Relaxed structures from a DFT study of the etch step (*N)3Si(NH2) + HF(g) + NH3(g) → (*N)2SiF(NH2) + *NH + NH3(g) (HF breaking the Si-N back bond, with NH3 as the proton's relay) on amorphous Si3N4 with 4.3 NH2 and 4.3 NH per nm²

They can include metastable forms, forms that only their symmetry keeps from distorting, and reference structures, such as a clean host or a free molecule. Many lattices were held, and may come from another functional. Learned potentials proposed many of the starting structures, and made any amorphous part.

A slab (1 F, 32 H, 47 N and 31 Si atoms), relaxed in r2SCAN+rVV10 with the first 39 atoms held:
111
Lattice="10.7284 0 0 0.5929 10.8538 0 0 0 25" pbc="T T F"
H 2.188 4.547 6
H 5.754 2.33 6.18
H 10.494 4.261 6.169
H 3.997 7.335 6.398
H 6.981 8.052 6.418
H 3.483 2.948 6.589
H 6.258 10.457 6.727
H 5.228 4.859 6.786
Si 1.007 4.577 6.898
H 1.956 8.568 7.009
H 10.335 1.802 7.179
N 3.734 6.919 7.282
Si 5.192 1.868 7.478
N 3.711 2.662 7.536
N 8.811 6.255 7.483
H 2.967 10.382 7.474
N 5.474 0.144 7.553
H 8.732 0.884 7.606
H 11.187 8.916 7.608
N 0.959 6.191 7.706
Si 7.428 7.49 7.714
N 8.138 0.096 7.828
Si 4.791 5.75 7.882
Si 2.231 7.385 7.867
N 10.335 8.554 8.019
N 1.193 3.546 8.275
Si 10.277 6.88 8.401
N 3.258 10.443 8.433
Si 10.619 2.415 8.501
N 6.178 6.616 8.522
Si 6.697 0.455 8.707
N 6.376 2.136 8.839
Si 2.889 3.427 8.774
Si 9.291 9.658 8.783
Si 8.696 4.95 8.914
N 7.897 8.588 8.904
N 9.094 3.269 8.985
N 3.942 4.813 9.137
N 2.371 7.853 9.543
Si 2.258 0.793 9.618
N 0.537 1.136 9.56
Si 3.487 9.261 9.627
Si 7.496 3.03 9.837
N 9.805 5.954 9.787
N 7.273 4.741 9.89
N 3.071 2.261 10
N 4.979 8.623 10
Si 6.639 8.915 10.041
Si 6.424 6.2 10.217
N 7.1 10.53 10.343
N 9.642 10.521 10.316
Si 3.918 5.101 10.819
N 3.424 10.555 10.807
Si 10.524 0.269 10.899
Si 1.955 7.072 11.092
N 7.043 7.587 11.097
N 2.289 5.351 11.252
N 5.012 6.286 11.251
N 7.786 2.462 11.459
Si 10.036 5.743 11.453
Si 8.421 10.339 11.511
Si 3.649 2.453 11.622
N 4.627 3.797 11.595
Si 4.692 7.945 11.616
N 0.961 9.682 11.609
N 11.101 7.061 11.743
N 10.531 4.118 11.857
N 4.735 1.27 12.237
N 3.025 7.984 12.151
N 10.488 1.354 12.269
Si 9.433 2.767 12.286
Si 4.37 10.706 12.264
Si 1.469 4.276 12.394
Si 10.633 8.575 12.418
N 8.955 8.865 12.378
Si 6.443 1.776 12.538
H 5.093 4.016 12.471
N 8.721 6.019 12.513
Si 7.919 7.507 12.544
N 2.226 2.71 12.59
N 5.258 9.277 12.585
Si 2.135 9.369 12.84
N 7.378 0.391 12.898
Si 1.275 1.411 13.24
H 8.602 5.327 13.247
N 2.935 10.832 13.314
H 5.743 9.112 13.462
H 7.836 10.669 13.718
N 6.18 2.881 13.82
N 9.004 3.154 13.934
N 1.558 5.08 13.933
H 2.035 5.974 13.889
N 0.854 8.799 13.876
N 7.035 7.634 14.037
H 6.922 3.453 14.196
H 6.415 6.866 14.273
H 8.515 2.371 14.364
H 5.395 2.748 14.439
H 9.9 3.185 14.431
H 0.968 8.083 14.582
H 1.929 4.541 14.71
N 0.771 1.888 14.811
H 7.611 7.842 14.843
H 0.172 1.229 15.293
H 10.678 5.413 15.251
H 1.469 2.235 15.461
H 9.457 4.735 16.126
N 10.353 5.205 16.204
H 0.829 4.393 16.661
H 10.214 6.075 16.705
F 1.703 3.917 16.809

A slab (1 F, 32 H, 47 N and 31 Si atoms), relaxed in r2SCAN+rVV10 with the first 39 atoms held:
111
Lattice="10.7284 0 0 0.5929 10.8538 0 0 0 25" pbc="T T F"
H 2.188 4.547 6
H 5.754 2.33 6.18
H 10.494 4.261 6.169
H 3.997 7.335 6.398
H 6.981 8.052 6.418
H 3.483 2.948 6.589
H 6.258 10.457 6.727
H 5.228 4.859 6.786
Si 1.007 4.577 6.898
H 1.956 8.568 7.009
H 10.335 1.802 7.179
N 3.734 6.919 7.282
Si 5.192 1.868 7.478
N 3.711 2.662 7.536
N 8.811 6.255 7.483
H 2.967 10.382 7.474
N 5.474 0.144 7.553
H 8.732 0.884 7.606
H 11.187 8.916 7.608
N 0.959 6.191 7.706
Si 7.428 7.49 7.714
N 8.138 0.096 7.828
Si 4.791 5.75 7.882
Si 2.231 7.385 7.867
N 10.335 8.554 8.019
N 1.193 3.546 8.275
Si 10.277 6.88 8.401
N 3.258 10.443 8.433
Si 10.619 2.415 8.501
N 6.178 6.616 8.522
Si 6.697 0.455 8.707
N 6.376 2.136 8.839
Si 2.889 3.427 8.774
Si 9.291 9.658 8.783
Si 8.696 4.95 8.914
N 7.897 8.588 8.904
N 9.094 3.269 8.985
N 3.942 4.813 9.137
N 2.371 7.853 9.543
N 0.546 1.144 9.549
Si 2.266 0.795 9.613
Si 3.481 9.265 9.629
Si 7.487 3.034 9.844
N 9.833 5.911 9.799
N 7.275 4.749 9.891
N 3.082 2.258 9.988
N 4.972 8.63 9.986
Si 6.628 8.93 10.031
Si 6.421 6.212 10.224
N 7.095 10.54 10.333
N 9.637 10.549 10.302
Si 3.916 5.109 10.816
N 3.417 10.559 10.807
Si 10.52 0.288 10.879
Si 1.952 7.093 11.096
N 7.014 7.616 11.098
N 5.003 6.295 11.243
N 2.28 5.361 11.25
N 7.755 2.465 11.471
Si 9.988 5.852 11.481
Si 8.413 10.371 11.502
Si 3.638 2.456 11.614
N 4.605 3.809 11.61
Si 4.7 7.958 11.612
N 0.96 9.722 11.616
N 11.09 7.118 11.723
N 3.024 8.001 12.144
N 4.718 1.276 12.228
N 10.475 1.392 12.227
N 10.485 4.269 12.262
N 8.95 8.91 12.349
Si 4.362 10.713 12.267
Si 9.323 2.66 12.398
Si 10.622 8.624 12.419
N 2.19 2.713 12.542
H 5.077 4.027 12.486
Si 1.602 4.339 12.501
N 8.646 6.079 12.505
Si 6.406 1.785 12.581
Si 7.876 7.582 12.559
N 5.242 9.289 12.589
Si 2.132 9.383 12.846
N 7.363 0.406 12.899
Si 1.255 1.411 13.248
H 10.264 4.604 13.256
N 2.93 10.852 13.315
H 5.797 9.122 13.431
H 8.869 5.732 13.452
H 7.855 10.672 13.718
N 6.107 2.882 13.853
H 2.213 6.087 13.876
N 0.857 8.795 13.869
N 8.939 2.859 14.035
N 1.871 5.139 13.98
N 7.036 7.766 14.048
H 6.899 3.277 14.339
H 6.409 7.007 14.295
H 5.28 2.759 14.419
H 0.973 8.041 14.534
H 8.845 2.017 14.585
H 9.21 3.7 14.562
H 1.121 5.119 14.67
F 9.909 5.205 14.754
H 7.7 7.898 14.832
N 0.799 1.642 14.87
H 0.212 2.414 15.145
H 1.524 1.464 15.551
H 9.641 6.946 15.653
H 9.965 8.569 15.745
N 9.287 7.851 15.979
H 9.229 7.807 16.99

A slab (1 F, 32 H, 47 N and 31 Si atoms), relaxed in r2SCAN+rVV10 with the first 39 atoms held:
111
Lattice="10.7284 0 0 0.5929 10.8538 0 0 0 25" pbc="T T F"
H 2.188 4.547 6
H 5.754 2.33 6.18
H 10.494 4.261 6.169
H 3.997 7.335 6.398
H 6.981 8.052 6.418
H 3.483 2.948 6.589
H 6.258 10.457 6.727
H 5.228 4.859 6.786
Si 1.007 4.577 6.898
H 1.956 8.568 7.009
H 10.335 1.802 7.179
N 3.734 6.919 7.282
Si 5.192 1.868 7.478
N 3.711 2.662 7.536
N 8.811 6.255 7.483
H 2.967 10.382 7.474
N 5.474 0.144 7.553
H 8.732 0.884 7.606
H 11.187 8.916 7.608
N 0.959 6.191 7.706
Si 7.428 7.49 7.714
N 8.138 0.096 7.828
Si 4.791 5.75 7.882
Si 2.231 7.385 7.867
N 10.335 8.554 8.019
N 1.193 3.546 8.275
Si 10.277 6.88 8.401
N 3.258 10.443 8.433
Si 10.619 2.415 8.501
N 6.178 6.616 8.522
Si 6.697 0.455 8.707
N 6.376 2.136 8.839
Si 2.889 3.427 8.774
Si 9.291 9.658 8.783
Si 8.696 4.95 8.914
N 7.897 8.588 8.904
N 9.094 3.269 8.985
N 3.942 4.813 9.137
N 2.371 7.853 9.543
Si 2.264 0.791 9.621
N 0.547 1.146 9.556
Si 3.496 9.259 9.63
Si 7.486 3.028 9.845
N 9.803 5.981 9.776
N 7.283 4.744 9.903
N 3.046 2.275 10.024
N 4.992 8.629 9.999
Si 6.65 8.926 10.046
Si 6.452 6.216 10.221
N 7.115 10.536 10.342
N 9.659 10.542 10.305
Si 3.977 5.097 10.815
N 3.433 10.556 10.808
Si 10.536 0.282 10.9
H 0.25 3.694 10.948
Si 2.002 7.077 11.132
N 7.042 7.61 11.121
N 5.047 6.288 11.251
N 7.735 2.407 11.45
N 2.404 5.373 11.434
Si 10.038 5.74 11.434
N 4.711 3.767 11.541
Si 8.444 10.34 11.503
Si 3.686 2.451 11.624
N 10.282 4.043 11.6
Si 4.741 7.956 11.623
N 0.974 9.699 11.614
N 0.408 7.036 11.734
N 4.75 1.251 12.221
N 10.517 1.405 12.246
Si 9.354 2.732 12.245
N 3.061 8.023 12.158
N 9 8.862 12.323
Si 4.374 10.709 12.273
H 5.12 4.038 12.43
Si 10.664 8.557 12.389
N 8.761 6.044 12.532
Si 6.442 1.726 12.56
Si 7.956 7.531 12.564
N 5.263 9.29 12.606
N 2.342 2.778 12.716
Si 2.144 9.396 12.847
N 7.399 0.357 12.904
Si 2.235 4.493 12.953
H 8.539 5.303 13.188
N 2.339 0.022 13.311
Si 1.283 1.466 13.262
H 5.825 9.141 13.438
F 0.905 4.81 13.811
H 7.982 10.673 13.765
N 6.219 2.752 13.914
N 9.013 3.283 13.856
H 3.702 6.044 13.893
N 0.876 8.76 13.866
N 3.496 5.055 13.996
H 6.874 3.495 14.111
N 7.144 7.738 14.069
H 5.284 2.954 14.234
H 9.804 3.788 14.241
H 8.665 2.605 14.521
H 6.734 6.943 14.539
H 1.035 7.97 14.48
H 7.642 8.341 14.724
N 0.785 1.626 14.892
H 3.374 4.844 14.98
H 9.94 9.695 15.075
H 0.212 2.392 15.204
H 1.485 1.387 15.581
N 9.083 9.869 15.607
H 8.486 0.015 15.789
H 9.219 9.43 16.513

A slab (1 F, 32 H, 47 N and 31 Si atoms), relaxed in r2SCAN+rVV10 with the first 39 atoms held:
111
Lattice="10.7284 0 0 0.5929 10.8538 0 0 0 25" pbc="T T F"
H 2.188 4.547 6
H 5.754 2.33 6.18
H 10.494 4.261 6.169
H 3.997 7.335 6.398
H 6.981 8.052 6.418
H 3.483 2.948 6.589
H 6.258 10.457 6.727
H 5.228 4.859 6.786
Si 1.007 4.577 6.898
H 1.956 8.568 7.009
H 10.335 1.802 7.179
N 3.734 6.919 7.282
Si 5.192 1.868 7.478
N 3.711 2.662 7.536
N 8.811 6.255 7.483
H 2.967 10.382 7.474
N 5.474 0.144 7.553
H 8.732 0.884 7.606
H 11.187 8.916 7.608
N 0.959 6.191 7.706
Si 7.428 7.49 7.714
N 8.138 0.096 7.828
Si 4.791 5.75 7.882
Si 2.231 7.385 7.867
N 10.335 8.554 8.019
N 1.193 3.546 8.275
Si 10.277 6.88 8.401
N 3.258 10.443 8.433
Si 10.619 2.415 8.501
N 6.178 6.616 8.522
Si 6.697 0.455 8.707
N 6.376 2.136 8.839
Si 2.889 3.427 8.774
Si 9.291 9.658 8.783
Si 8.696 4.95 8.914
N 7.897 8.588 8.904
N 9.094 3.269 8.985
N 3.942 4.813 9.137
N 2.371 7.853 9.543
Si 2.267 0.797 9.617
N 0.544 1.139 9.56
Si 3.485 9.26 9.629
Si 7.499 3.027 9.839
N 9.795 5.97 9.783
N 7.276 4.741 9.897
N 3.084 2.264 10.002
N 4.979 8.625 9.995
Si 6.637 8.919 10.038
Si 6.422 6.199 10.215
N 7.1 10.532 10.344
N 9.646 10.522 10.312
Si 3.918 5.092 10.823
N 3.43 10.56 10.808
Si 10.528 0.268 10.893
Si 1.966 7.063 11.104
N 7.025 7.593 11.104
N 5.009 6.281 11.246
N 2.298 5.339 11.288
Si 10.032 5.75 11.438
N 7.801 2.448 11.451
Si 8.425 10.344 11.507
Si 3.654 2.453 11.63
N 4.646 3.793 11.61
Si 4.703 7.944 11.612
N 0.965 9.681 11.605
N 10.514 4.115 11.785
N 11.109 7.053 11.752
N 3.035 7.991 12.139
N 4.733 1.274 12.264
N 10.492 1.355 12.265
Si 9.441 2.767 12.261
Si 4.376 10.704 12.264
Si 1.427 4.247 12.385
Si 10.636 8.575 12.414
N 8.96 8.864 12.366
H 5.009 4.091 12.508
N 8.743 6.04 12.525
Si 7.917 7.516 12.543
Si 6.452 1.78 12.565
N 2.22 2.705 12.58
N 5.256 9.277 12.589
Si 2.141 9.359 12.832
N 7.39 0.391 12.897
Si 1.284 1.396 13.234
H 8.516 5.301 13.182
N 2.936 10.821 13.316
H 5.797 9.123 13.436
H 7.885 10.683 13.732
N 6.276 2.795 13.922
N 9.063 3.248 13.89
N 0.857 8.803 13.872
N 1.305 4.823 14.016
N 7.025 7.647 14.03
H 7.043 3.427 14.122
H 0.892 5.746 14.103
H 5.392 3.199 14.203
H 6.338 6.923 14.222
H 9.844 3.755 14.299
H 8.771 2.514 14.525
H 2.204 4.815 14.503
H 0.981 8.104 14.591
H 7.618 7.741 14.847
N 0.958 1.745 14.9
F 4.034 4.342 15.039
H 0.668 2.702 15.079
H 0.321 1.096 15.349
H 4.333 1.487 15.291
H 3.871 3.333 15.455
H 2.733 1.79 15.626
N 3.708 2.071 15.84
H 3.904 1.911 16.821

A slab (1 F, 32 H, 47 N and 31 Si atoms), relaxed in r2SCAN+rVV10 with the first 39 atoms held:
111
Lattice="10.7284 0 0 0.5929 10.8538 0 0 0 25" pbc="T T F"
H 2.188 4.547 6
H 5.754 2.33 6.18
H 10.494 4.261 6.169
H 3.997 7.335 6.398
H 6.981 8.052 6.418
H 3.483 2.948 6.589
H 6.258 10.457 6.727
H 5.228 4.859 6.786
Si 1.007 4.577 6.898
H 1.956 8.568 7.009
H 10.335 1.802 7.179
N 3.734 6.919 7.282
Si 5.192 1.868 7.478
N 3.711 2.662 7.536
N 8.811 6.255 7.483
H 2.967 10.382 7.474
N 5.474 0.144 7.553
H 8.732 0.884 7.606
H 11.187 8.916 7.608
N 0.959 6.191 7.706
Si 7.428 7.49 7.714
N 8.138 0.096 7.828
Si 4.791 5.75 7.882
Si 2.231 7.385 7.867
N 10.335 8.554 8.019
N 1.193 3.546 8.275
Si 10.277 6.88 8.401
N 3.258 10.443 8.433
Si 10.619 2.415 8.501
N 6.178 6.616 8.522
Si 6.697 0.455 8.707
N 6.376 2.136 8.839
Si 2.889 3.427 8.774
Si 9.291 9.658 8.783
Si 8.696 4.95 8.914
N 7.897 8.588 8.904
N 9.094 3.269 8.985
N 3.942 4.813 9.137
N 2.371 7.853 9.543
Si 2.255 0.798 9.613
N 0.535 1.138 9.563
Si 3.479 9.263 9.635
Si 7.497 3.028 9.84
N 9.797 5.967 9.786
N 7.274 4.741 9.894
N 3.076 2.259 9.993
N 4.981 8.653 10.041
Si 6.646 8.911 10.038
Si 6.419 6.197 10.217
N 7.099 10.526 10.345
N 9.643 10.524 10.314
Si 3.917 5.092 10.822
N 3.405 10.56 10.809
Si 10.524 0.267 10.903
Si 1.959 7.063 11.106
N 7.032 7.585 11.095
N 5.003 6.284 11.242
N 2.289 5.34 11.262
Si 10.025 5.742 11.447
N 7.79 2.455 11.457
Si 8.422 10.336 11.509
Si 3.658 2.448 11.616
N 4.637 3.79 11.592
Si 4.7 7.938 11.631
N 0.954 9.671 11.604
N 10.512 4.104 11.799
N 11.103 7.046 11.763
N 4.741 1.255 12.215
N 3.029 7.985 12.156
N 10.494 1.348 12.281
Si 9.432 2.761 12.277
Si 4.369 10.704 12.252
Si 1.441 4.251 12.369
Si 10.622 8.57 12.421
N 8.942 8.851 12.359
H 5.103 3.997 12.473
N 8.733 6.022 12.534
Si 7.898 7.495 12.549
Si 6.448 1.772 12.551
N 2.226 2.707 12.568
N 5.259 9.259 12.661
Si 2.127 9.366 12.835
N 7.394 0.39 12.894
Si 1.286 1.411 13.24
H 8.531 5.262 13.18
N 2.944 10.819 13.315
H 5.137 9.066 13.652
H 7.875 10.682 13.726
N 6.182 2.857 13.831
N 9.015 3.2 13.908
N 1.485 4.993 13.94
N 0.845 8.811 13.874
N 6.998 7.418 14.038
H 0.821 5.745 14.083
H 6.908 3.465 14.177
H 3.377 5.765 14.295
H 5.041 5.959 14.293
H 8.541 2.455 14.411
H 5.366 2.792 14.432
H 9.88 3.371 14.42
H 6.794 8.3 14.488
H 0.956 8.129 14.613
H 1.433 4.331 14.708
H 7.459 6.824 14.719
N 0.869 1.901 14.841
N 4.237 5.673 14.851
H 0.243 1.275 15.335
H 4.086 4.301 15.29
H 1.704 2.04 15.407
F 3.874 3.325 15.57
H 4.169 6.323 15.627

A slab (1 F, 32 H, 47 N and 31 Si atoms), relaxed in r2SCAN+rVV10 with the first 39 atoms held:
111
Lattice="10.7284 0 0 0.5929 10.8538 0 0 0 25" pbc="T T F"
H 2.188 4.547 6
H 5.754 2.33 6.18
H 10.494 4.261 6.169
H 3.997 7.335 6.398
H 6.981 8.052 6.418
H 3.483 2.948 6.589
H 6.258 10.457 6.727
H 5.228 4.859 6.786
Si 1.007 4.577 6.898
H 1.956 8.568 7.009
H 10.335 1.802 7.179
N 3.734 6.919 7.282
Si 5.192 1.868 7.478
N 3.711 2.662 7.536
N 8.811 6.255 7.483
H 2.967 10.382 7.474
N 5.474 0.144 7.553
H 8.732 0.884 7.606
H 11.187 8.916 7.608
N 0.959 6.191 7.706
Si 7.428 7.49 7.714
N 8.138 0.096 7.828
Si 4.791 5.75 7.882
Si 2.231 7.385 7.867
N 10.335 8.554 8.019
N 1.193 3.546 8.275
Si 10.277 6.88 8.401
N 3.258 10.443 8.433
Si 10.619 2.415 8.501
N 6.178 6.616 8.522
Si 6.697 0.455 8.707
N 6.376 2.136 8.839
Si 2.889 3.427 8.774
Si 9.291 9.658 8.783
Si 8.696 4.95 8.914
N 7.897 8.588 8.904
N 9.094 3.269 8.985
N 3.942 4.813 9.137
N 2.371 7.853 9.543
Si 2.257 0.799 9.615
N 0.537 1.137 9.56
Si 3.478 9.264 9.632
Si 7.498 3.027 9.842
N 9.794 5.972 9.785
N 7.273 4.74 9.893
N 3.074 2.262 10
N 4.981 8.652 10.032
Si 6.646 8.914 10.036
Si 6.419 6.194 10.216
N 7.098 10.528 10.345
N 9.644 10.527 10.31
Si 3.914 5.086 10.823
N 3.412 10.558 10.807
Si 10.524 0.269 10.899
Si 1.961 7.054 11.103
N 7.021 7.589 11.1
N 5.002 6.28 11.241
N 2.291 5.333 11.275
Si 10.029 5.738 11.443
N 7.791 2.452 11.455
Si 8.424 10.343 11.505
Si 3.65 2.446 11.629
N 4.633 3.788 11.601
Si 4.708 7.937 11.618
N 0.961 9.669 11.593
N 10.516 4.103 11.78
N 11.107 7.044 11.761
N 4.741 1.256 12.224
N 3.033 7.974 12.16
N 10.487 1.345 12.277
Si 9.435 2.767 12.278
N 8.949 8.855 12.343
Si 4.373 10.702 12.252
Si 1.428 4.241 12.392
Si 10.626 8.571 12.407
H 5.099 4.01 12.477
N 8.73 6.022 12.522
Si 7.911 7.499 12.538
Si 6.449 1.776 12.557
N 2.22 2.695 12.587
N 5.263 9.254 12.656
Si 2.131 9.366 12.828
N 7.393 0.39 12.894
H 8.548 5.272 13.187
Si 1.274 1.397 13.252
N 2.95 10.809 13.314
H 5.147 9.064 13.648
H 7.893 10.691 13.733
N 6.203 2.853 13.844
N 9.031 3.248 13.897
H 3.643 6.402 13.929
N 0.842 8.818 13.865
N 1.348 4.882 13.98
H 1.058 5.837 14.131
N 7.051 7.46 14.06
H 6.929 3.479 14.157
H 5.35 2.892 14.39
H 9.896 3.516 14.368
H 5.227 6.449 14.393
H 8.618 2.507 14.456
H 6.875 8.368 14.471
H 0.927 8.165 14.631
H 2.011 4.547 14.667
N 4.283 6.172 14.691
H 7.577 6.919 14.741
N 0.797 1.804 14.847
H 4.094 4.803 15.085
H 0.201 1.124 15.304
F 3.868 3.833 15.384
H 1.572 2.036 15.46
H 4.033 6.769 15.474

A slab (1 F, 32 H, 47 N and 31 Si atoms), relaxed in r2SCAN+rVV10 with the first 39 atoms held:
111
Lattice="10.7284 0 0 0.5929 10.8538 0 0 0 25" pbc="T T F"
H 2.188 4.547 6
H 5.754 2.33 6.18
H 10.494 4.261 6.169
H 3.997 7.335 6.398
H 6.981 8.052 6.418
H 3.483 2.948 6.589
H 6.258 10.457 6.727
H 5.228 4.859 6.786
Si 1.007 4.577 6.898
H 1.956 8.568 7.009
H 10.335 1.802 7.179
N 3.734 6.919 7.282
Si 5.192 1.868 7.478
N 3.711 2.662 7.536
N 8.811 6.255 7.483
H 2.967 10.382 7.474
N 5.474 0.144 7.553
H 8.732 0.884 7.606
H 11.187 8.916 7.608
N 0.959 6.191 7.706
Si 7.428 7.49 7.714
N 8.138 0.096 7.828
Si 4.791 5.75 7.882
Si 2.231 7.385 7.867
N 10.335 8.554 8.019
N 1.193 3.546 8.275
Si 10.277 6.88 8.401
N 3.258 10.443 8.433
Si 10.619 2.415 8.501
N 6.178 6.616 8.522
Si 6.697 0.455 8.707
N 6.376 2.136 8.839
Si 2.889 3.427 8.774
Si 9.291 9.658 8.783
Si 8.696 4.95 8.914
N 7.897 8.588 8.904
N 9.094 3.269 8.985
N 3.942 4.813 9.137
N 2.371 7.853 9.543
Si 2.258 0.793 9.618
N 0.537 1.136 9.559
Si 3.486 9.261 9.626
Si 7.495 3.031 9.837
N 9.804 5.955 9.788
N 7.273 4.741 9.89
N 3.07 2.261 10
N 4.979 8.624 9.999
Si 6.638 8.916 10.04
Si 6.424 6.2 10.217
N 7.098 10.531 10.343
N 9.641 10.521 10.316
Si 3.916 5.101 10.819
N 3.422 10.555 10.807
Si 10.522 0.269 10.898
Si 1.954 7.073 11.093
N 7.04 7.588 11.098
N 2.287 5.35 11.252
N 5.011 6.286 11.25
N 7.783 2.466 11.46
Si 10.036 5.744 11.453
Si 8.42 10.341 11.511
Si 3.646 2.453 11.624
N 4.625 3.797 11.597
Si 4.693 7.945 11.615
N 0.961 9.683 11.609
N 11.101 7.062 11.744
N 10.529 4.119 11.859
N 4.732 1.271 12.238
N 3.025 7.984 12.151
N 10.484 1.355 12.267
Si 9.43 2.768 12.286
Si 4.369 10.707 12.264
Si 1.467 4.276 12.394
Si 10.633 8.576 12.419
N 8.954 8.867 12.379
Si 6.439 1.778 12.539
H 5.087 4.018 12.476
N 8.72 6.021 12.513
Si 7.918 7.509 12.544
N 2.222 2.71 12.59
N 5.256 9.278 12.586
Si 2.135 9.369 12.839
N 7.376 0.393 12.898
Si 1.271 1.41 13.24
H 8.6 5.329 13.247
N 2.934 10.833 13.312
H 5.744 9.111 13.461
H 7.839 10.673 13.72
N 6.174 2.879 13.825
N 8.999 3.152 13.934
N 1.558 5.081 13.934
H 2.053 5.966 13.893
N 0.855 8.799 13.876
N 7.037 7.636 14.038
H 6.915 3.449 14.206
H 6.435 6.86 14.289
H 8.506 2.369 14.361
H 5.387 2.743 14.442
H 9.893 3.177 14.435
H 0.973 8.08 14.577
H 1.915 4.535 14.711
N 0.758 1.88 14.809
H 7.608 7.879 14.838
H 10.656 5.436 15.224
H 0.159 1.213 15.283
H 1.451 2.223 15.467
H 9.412 4.769 16.075
N 10.31 5.232 16.17
H 0.763 4.404 16.658
H 10.172 6.102 16.67
F 1.625 3.914 16.833

A slab (1 F, 29 H, 46 N and 31 Si atoms), relaxed in r2SCAN+rVV10 with the first 39 atoms held:
107
Lattice="10.7284 0 0 0.5929 10.8538 0 0 0 25" pbc="T T F"
H 2.188 4.547 6
H 5.754 2.33 6.18
H 10.494 4.261 6.169
H 3.997 7.335 6.398
H 6.981 8.052 6.418
H 3.483 2.948 6.589
H 6.258 10.457 6.727
H 5.228 4.859 6.786
Si 1.007 4.577 6.898
H 1.956 8.568 7.009
H 10.335 1.802 7.179
N 3.734 6.919 7.282
Si 5.192 1.868 7.478
N 3.711 2.662 7.536
N 8.811 6.255 7.483
H 2.967 10.382 7.474
N 5.474 0.144 7.553
H 8.732 0.884 7.606
H 11.187 8.916 7.608
N 0.959 6.191 7.706
Si 7.428 7.49 7.714
N 8.138 0.096 7.828
Si 4.791 5.75 7.882
Si 2.231 7.385 7.867
N 10.335 8.554 8.019
N 1.193 3.546 8.275
Si 10.277 6.88 8.401
N 3.258 10.443 8.433
Si 10.619 2.415 8.501
N 6.178 6.616 8.522
Si 6.697 0.455 8.707
N 6.376 2.136 8.839
Si 2.889 3.427 8.774
Si 9.291 9.658 8.783
Si 8.696 4.95 8.914
N 7.897 8.588 8.904
N 9.094 3.269 8.985
N 3.942 4.813 9.137
N 2.371 7.853 9.543
Si 2.258 0.79 9.618
N 0.538 1.143 9.559
Si 3.494 9.256 9.629
Si 7.489 3.029 9.838
N 9.807 5.973 9.78
N 7.28 4.741 9.902
N 3.042 2.272 10.019
N 4.991 8.627 10.003
Si 6.649 8.919 10.048
Si 6.453 6.215 10.216
N 7.111 10.532 10.347
N 9.65 10.529 10.315
Si 3.97 5.119 10.816
N 3.431 10.557 10.8
Si 10.53 0.275 10.903
H 0.271 3.682 10.994
Si 1.991 7.082 11.135
N 7.075 7.596 11.098
N 5.055 6.298 11.251
N 7.728 2.411 11.449
N 2.398 5.38 11.426
Si 10.053 5.738 11.444
Si 8.436 10.33 11.514
Si 3.675 2.456 11.618
N 4.674 3.787 11.556
N 10.286 4.038 11.624
Si 4.709 7.957 11.625
N 0.965 9.696 11.614
N 0.397 7.056 11.73
N 3.047 8.04 12.146
N 4.749 1.257 12.21
N 10.509 1.391 12.254
Si 9.352 2.731 12.262
Si 4.372 10.71 12.259
H 5.231 3.976 12.385
Si 10.657 8.566 12.416
N 8.981 8.864 12.379
Si 6.436 1.735 12.531
N 8.789 6.045 12.558
Si 7.946 7.508 12.552
N 5.271 9.292 12.592
N 2.337 2.791 12.701
Si 2.14 9.407 12.844
N 7.39 0.371 12.914
Si 2.288 4.515 12.976
Si 1.288 1.499 13.238
H 8.576 5.313 13.228
N 2.34 0.035 13.294
H 5.805 9.146 13.444
H 7.878 10.643 13.734
N 6.171 2.868 13.812
F 0.991 4.984 13.79
N 8.997 3.213 13.892
N 0.879 8.796 13.874
N 7.017 7.636 14.017
N 3.505 5.008 14.081
H 6.973 3.36 14.19
H 4.38 4.519 14.181
H 6.291 6.938 14.153
H 9.879 3.486 14.326
H 8.658 2.435 14.451
H 5.51 2.582 14.522
H 1.02 8.048 14.541
N 0.77 1.896 14.832
H 3.216 5.457 14.936
H 7.583 7.672 14.857
H 0.099 1.242 15.217
H 1.536 1.985 15.49
